Relaxed crystal structures

Hf2Ta2C3 (R-3m), relaxed in LDA:
{"group": "R-3m", "cell": {"a": 3.165, "c": 30.388}, "sites": [["Hf", "6c", 0, 0, 0.2903], ["Ta", "6c", 0, 0, 0.1274], ["C", "3a", 0, 0, 0], ["C", "6c", 0, 0, 0.4228]]}

Hf2Mo2C3 (C2/m), relaxed in r2SCAN:
{"group": "C2/m", "cell": {"a": 10.699, "b": 3.181, "c": 5.43, "beta": 105.51}, "sites": [["Hf", "4i", 0.382, 0, 0.146], ["Mo", "4i", 0.1429, 0, 0.3515], ["C", "2a", 0, 0, 0], ["C", "4i", 0.2495, 0, 0.7505]]}

Hf2Mo2C3 (R-3m), relaxed in r2SCAN:
{"group": "R-3m", "cell": {"a": 3.162, "c": 30.127}, "sites": [["Hf", "6c", 0, 0, 0.2887], ["Mo", "6c", 0, 0, 0.1286], ["C", "3a", 0, 0, 0], ["C", "6c", 0, 0, 0.4251]]}

Hf2NbC3 (Immm), relaxed in r2SCAN:
{"group": "Immm", "cell": {"a": 3.239, "b": 9.73, "c": 4.578}, "sites": [["Nb", "2a", 0, 0, 0], ["Hf", "4g", 0, 0.333, 0], ["C", "2c", 0.5, 0.5, 0], ["C", "4h", 0, 0.3365, 0.5]]}
